Relaxed structures: amorphous Fe37B27Co26Cr10

A learned potential made each cell by melting and quenching, and DFT then relaxed it at 0 K.

A cell of the glass, with its volume free (B26Co26Cr10Fe36), relaxed in r2SCAN:
98
Lattice="9.9074 0 0 0 9.9074 0 0 0 9.9074" pbc="T T T"
B 2.544 1.331 0.004
Co 9.063 4.338 0.09
B 4.236 0.896 0.17
Fe 1.234 2.957 0.461
Fe 5.696 4.43 0.533
Fe 9.488 8.919 0.451
B 7.451 3.017 0.612
B 1.043 5.35 0.669
Co 1.984 7.232 0.747
Co 6.939 8.268 0.73
Cr 3.884 2.944 0.844
Fe 7.7 0.718 1.177
Fe 1.055 0.607 1.421
Fe 9.014 6.502 1.478
Cr 4.284 8.027 1.46
Co 5.458 0.237 1.702
Co 6.096 6.42 1.801
Fe 9.063 2.47 2.004
B 2.274 4.079 1.975
Fe 3.777 5.521 2.023
B 2.431 8.879 2.13
Fe 3.298 0.973 2.189
Co 6.19 2.541 2.208
Fe 7.634 4.544 2.171
Co 0.279 4.416 2.267
B 1.254 6.145 2.357
Co 0.598 8.097 2.599
B 5.572 4.604 2.792
B 5.947 8.361 2.804
Co 9.213 0.279 2.92
Fe 7.973 8.131 2.92
B 6.921 9.903 3.061
B 4.824 7.098 3.349
Fe 1.529 2.437 3.405
B 7.698 1.664 3.542
Fe 3.929 3.26 3.513
Fe 2.7 7.186 3.492
Fe 4.104 9.093 3.677
Co 9.349 6.209 3.823
Fe 1.828 4.883 4.013
Cr 6.764 6.14 4.014
Cr 1.687 9.668 4.086
Fe 8.967 3.804 4.178
Fe 5.609 1.154 4.299
B 3.287 1.252 4.265
B 9.481 8.569 4.257
Fe 6.418 3.63 4.465
Co 4.366 5.446 4.517
Co 9.648 1.644 4.851
Fe 7.795 9.795 4.917
B 7.628 2.009 5.255
Cr 1.02 7.539 5.338
B 0.822 3.365 5.35
B 8.307 5.295 5.447
Co 5.844 8.096 5.402
B 2.602 6.158 5.528
Fe 8.255 7.375 5.647
B 3.199 7.792 5.736
B 0.108 9.54 5.652
Co 3.835 9.802 5.765
Fe 1.777 1.445 6.011
Fe 4.051 2.222 6.011
B 4.794 4.131 6.003
Co 0.433 5.306 6.002
Fe 2.637 4.156 6.3
Fe 6.475 5.258 6.436
Fe 6.204 2.617 6.626
Cr 8.41 3.493 6.594
B 7.519 8.972 6.73
Fe 8.806 0.845 6.923
Fe 4.352 6.11 6.886
Fe 5.903 0.279 7.003
Cr 1.881 9.123 7.007
Fe 0.528 2.724 7.41
Fe 9.429 8.344 7.539
Co 8.523 5.818 7.605
Co 4.181 8.346 7.578
Cr 2.058 6.763 7.715
Fe 6.543 7.542 7.857
Co 3.722 0.848 8.029
B 7.343 1.858 8.049
Cr 4.648 3.847 8.146
Co 2.593 2.752 8.381
Cr 0.943 4.693 8.379
B 5.946 5.496 8.412
Co 7.16 3.855 8.603
Fe 0.884 0.606 8.698
Fe 7.684 9.7 8.736
B 1.101 8.303 8.963
B 8.23 7.673 9.196
Co 0.021 6.673 9.271
Co 5.319 9.271 9.332
Fe 8.918 1.97 9.364
Co 4.621 6.656 9.413
Co 6.017 1.829 9.585
Fe 2.822 9.148 9.62
Co 2.934 4.955 9.75
Co 7.346 6.016 9.751

A cell of the glass, with its volume free (B28Co26Cr10Fe38), relaxed in r2SCAN:
102
Lattice="10.0088 0 0 0 10.0088 0 0 0 10.0088" pbc="T T T"
Co 8.942 3.152 0.315
Fe 2.566 4.642 0.435
Cr 5.049 4.992 0.433
Fe 1.553 8.664 0.533
B 3.827 8.739 0.519
Cr 9.363 5.579 0.644
Cr 6.7 2.685 0.845
Fe 9.279 8.062 0.834
Cr 4.483 2.539 0.94
Fe 3.24 6.9 1.093
B 1.361 0.649 1.341
B 1.115 6.591 1.366
B 7.148 8.368 1.521
Fe 5.466 9.897 1.626
Fe 7.875 0.506 1.732
Fe 7.376 4.83 1.667
Co 2.433 2.172 1.924
Co 0.949 4.107 1.886
Fe 5.711 6.688 1.937
B 9.968 9.779 1.954
B 7.823 6.852 2.067
Fe 3.115 9.752 2.168
Fe 9.949 2.037 2.302
B 9.064 4.044 2.295
B 3.363 3.876 2.495
B 5.986 1.916 2.647
B 4.061 5.507 2.593
Co 5.472 3.993 2.825
Cr 9.612 6.107 2.797
Co 1.286 8.027 2.896
Fe 2.05 5.694 3.248
Fe 8.785 8.424 3.203
Fe 7.815 2.812 3.358
Co 1.256 0.442 3.496
Co 4.127 1.764 3.506
Fe 3.948 7.48 3.45
Fe 6.422 8.137 3.666
Co 7.298 5.56 3.839
B 4.555 9.609 3.761
B 5.275 5.955 3.895
Fe 8.872 0.574 4.014
Fe 1.948 3.02 4.012
Cr 6.458 0.511 4.109
B 2.763 9.081 4.062
Fe 9.656 4.308 4.429
B 0.125 2.092 4.478
Fe 3.819 4.37 4.583
B 0.497 6.618 4.615
Fe 5.936 2.776 4.893
B 5.814 4.887 5.126
Co 8.523 7.002 5.144
Co 0.159 8.666 5.114
B 4.639 0.757 5.212
Fe 2.247 7.472 5.232
Fe 2.35 0.496 5.518
Co 1.623 5.167 5.614
Fe 4.424 8.67 5.735
Fe 8.34 2.357 5.794
Fe 6.154 6.901 5.802
Fe 7.696 9.208 5.776
Co 3.628 2.36 6.03
Co 0.992 2.858 6.114
Fe 7.687 4.775 6.181
Co 3.945 6.115 6.161
Cr 9.95 0.604 6.359
Co 6.073 1.217 6.583
B 3.033 4.19 6.649
B 9.821 4.367 6.64
Fe 5.191 3.953 6.934
Co 0.128 6.585 6.89
Co 1.719 8.784 7.013
B 2.167 6.661 7.246
Cr 3.936 0.355 7.512
B 4.966 7.206 7.609
Co 7.749 7.332 7.555
Fe 6.034 8.975 7.668
Co 7.996 0.586 7.808
Fe 1.8 1.437 7.799
Fe 7.273 2.998 7.97
Co 1.487 4.519 7.965
Fe 9.641 2.605 8.11
Co 6.213 5.559 8.171
Fe 9.617 8.788 8.155
Co 8.862 4.992 8.35
Fe 3.658 5.724 8.475
Cr 3.562 2.994 8.581
Co 3.185 8.145 8.647
B 1.543 9.666 8.777
B 9.199 6.917 8.943
Co 5.735 1.277 9.045
B 5.67 3.484 9.105
Fe 1.224 6.592 9.22
B 4.947 9.518 9.46
B 7.86 1.358 9.639
B 0.527 4.223 9.639
B 7.244 4.46 9.64
Co 5.26 7.506 9.618
Co 7.257 9.261 9.683
Cr 9.837 0.541 9.884
Fe 3.103 0.614 9.878
Fe 1.41 2.444 9.929
Fe 7.348 6.669 9.948

A cell of the glass, with its volume free (B26Co26Cr10Fe36), relaxed in r2SCAN:
98
Lattice="9.9227 0 0 0 9.9227 0 0 0 9.9227" pbc="T T T"
B 5.385 3.578 0.109
Fe 0.023 8.114 0.202
B 6.934 6.414 0.292
Co 2.995 6.859 0.288
B 9.367 4.239 0.449
B 2.333 5.045 0.637
Fe 1.419 3.135 0.687
Co 5.055 5.5 0.831
Co 8.786 6.132 0.905
Fe 7.449 8.588 1.038
B 7.33 1.027 1.096
Fe 9.129 2.244 1.086
B 0.742 5.314 1.217
Co 5.377 0.112 1.37
Fe 7.198 4.277 1.354
Co 1.787 8.873 1.523
Fe 2.982 1.233 1.642
Cr 3.591 3.58 1.598
Co 5.72 2.339 1.696
B 0.961 1.276 1.904
Fe 9.26 9.899 1.952
Fe 6.606 6.576 2.3
Cr 4.171 7.273 2.352
Co 2.296 5.561 2.52
Co 9.499 4.328 2.614
Fe 0.313 6.988 2.606
B 7.207 0.181 2.667
B 8.37 5.918 2.923
Co 7.763 2.21 3.009
Fe 4.953 4.822 3.089
Co 5.963 8.604 3.148
Co 3.676 9.523 3.098
Co 1.537 2.841 3.239
B 2.165 7.608 3.222
B 9.784 1.608 3.31
Cr 3.978 2.294 3.593
Cr 8.356 8.113 3.582
B 5.946 2.939 3.668
Fe 1.162 9.692 3.656
B 3.032 4.197 3.823
Co 7.219 4.508 3.913
Co 5.793 0.825 4.122
Co 8.395 0.478 4.496
Fe 3.448 6.194 4.608
Fe 1.107 5.111 4.678
Fe 5.931 6.52 4.743
B 2.734 8.43 4.654
Cr 9.215 3.178 4.889
Fe 0.794 7.625 4.906
Fe 8.792 6.032 4.996
B 6.696 8.691 4.978
Fe 3.213 0.623 5.187
Co 4.677 8.598 5.2
Co 0.745 1.366 5.283
Fe 4.815 3.955 5.3
Fe 2.498 2.952 5.524
B 9.834 9.425 5.525
Fe 6.834 2.589 5.6
Co 8.307 8.286 6.126
Fe 6.389 0.184 6.368
Co 6.972 4.966 6.426
Cr 2.864 7.346 6.51
Co 1.712 9.369 6.482
B 0.685 2.801 6.742
Fe 4.509 1.734 6.849
Fe 4.455 5.66 6.836
Cr 8.639 1.317 6.918
Fe 9.423 4.523 6.852
Co 2.046 4.872 6.853
B 8.276 6.377 7.03
B 3.685 3.638 7.115
Cr 6.063 7.669 7.115
Fe 0.454 6.832 7.171
B 0.946 1.202 7.436
B 7.709 3.201 7.53
Fe 4.167 9.264 7.519
B 6.58 1.823 7.579
Fe 9.799 9.241 7.846
B 7.706 9.381 7.752
Fe 5.62 3.624 7.911
B 2.655 0.683 7.992
Co 2.172 2.681 8.169
B 2.613 6.257 8.246
B 4.05 7.278 8.393
Co 5.828 5.846 8.65
Fe 9.589 2.879 8.685
Fe 7.971 7.553 8.71
Fe 1.961 8.282 8.661
Fe 8.02 4.947 8.765
Co 6.112 0.136 8.875
Cr 0.846 5.265 9.026
Fe 3.589 4.484 9.059
Fe 4.15 1.838 9.397
Co 8.504 0.301 9.471
Co 7.094 2.429 9.478
Cr 1.163 0.712 9.685
Fe 5.422 7.842 9.909
Fe 3.592 9.395 9.894

A cell of the glass, with its volume free (B28Co26Cr10Fe38), relaxed in r2SCAN:
102
Lattice="10.0153 0 0 0 10.0153 0 0 0 10.0153" pbc="T T T"
Cr 0.639 5.101 0.003
Cr 9.599 0.833 0.07
B 9.529 3.065 0.132
Fe 5.345 4.962 0.061
Cr 1.315 7.747 0.113
Fe 7.563 3.701 0.215
Co 3.482 8.916 0.187
Co 2.984 4.318 0.567
Cr 7.862 6.128 0.621
Fe 3.097 1.484 0.672
Fe 5.224 2.656 0.753
Fe 5.502 0.022 0.864
B 9.499 8.44 0.87
B 2.105 6.16 1.231
Co 1.308 9.832 1.309
Fe 1.036 2.579 1.447
Cr 4.164 6.541 1.616
Co 8.533 2.172 1.913
B 4.719 4.423 1.934
Fe 6.399 7.713 1.883
Fe 8.014 9.791 1.86
B 3.423 9.885 1.998
B 6.661 1.524 2.121
Fe 9.178 4.342 2.05
B 1.219 4.541 2.133
B 6.004 5.628 2.065
Co 0.202 6.616 2.054
B 8.459 7.726 2.102
B 4.541 8.542 2.25
Fe 2.385 8.043 2.504
B 0.027 1.024 2.567
Co 6.528 3.64 2.603
Fe 3.094 3.368 2.668
Fe 4.624 1.524 2.8
Fe 2.087 0.854 3.228
Fe 2.417 5.654 3.241
Fe 0.034 8.912 3.218
Fe 7.645 5.845 3.334
Fe 6.082 9.778 3.296
Fe 4.785 4.967 3.947
Fe 8.314 0.826 4.001
Cr 0.954 3.004 4.009
B 1.191 7.239 4.01
Co 3.813 9.422 3.999
Co 0.204 5.3 4.143
Fe 5.37 7.388 4.105
Cr 7.824 8.173 4.136
B 0.324 0.756 4.342
Fe 8.495 3.6 4.312
B 6.556 4.182 4.595
Fe 6.396 2.106 4.716
Cr 3.468 2.244 4.754
Co 3.166 7.191 4.794
B 4.977 0.665 4.903
Fe 1.679 9.184 5.227
B 1.49 1.362 5.428
Co 2.728 4.665 5.419
Co 9.846 7.562 5.365
Co 6.593 5.89 5.645
B 1.309 6.156 5.657
Fe 6.401 9.457 5.74
B 4.509 5.893 5.806
Fe 9.388 1.937 5.934
Co 5.06 3.777 6.105
Fe 8.821 5.737 6.068
Co 8.858 9.573 6.193
B 7.792 7.737 6.278
B 2.735 0.67 6.411
Fe 4.003 9.117 6.366
Fe 7.546 3.69 6.526
Fe 0.404 4.072 6.469
Co 4.8 1.508 6.787
Co 2.365 2.632 6.841
B 0.522 8.607 6.833
Fe 3.005 6.783 6.975
Fe 5.629 7.5 6.985
Fe 7.066 1.273 7.136
Fe 0.761 0.694 7.524
B 7.49 8.922 7.623
Fe 0.615 6.626 7.698
Co 4.864 5.328 7.79
Cr 2.284 4.743 8.04
Co 2.119 8.637 8.029
Co 7.88 6.9 8.102
Co 8.905 2.427 8.243
B 8.526 0.363 8.267
B 4.042 8.186 8.328
Co 3.284 0.703 8.391
Co 6.218 3.275 8.391
Fe 5.593 9.567 8.393
Cr 8.946 4.79 8.486
Fe 9.709 8.786 8.648
Co 3.883 3.055 8.681
B 6.798 5.356 8.701
B 5.215 1.475 8.958
Fe 1.342 2.573 9.053
B 1.599 0.095 9.393
Co 3.268 6.555 9.388
B 9.479 6.905 9.456
Fe 5.674 7.303 9.477
Co 7.139 1.321 9.767
Co 7.595 8.793 9.766
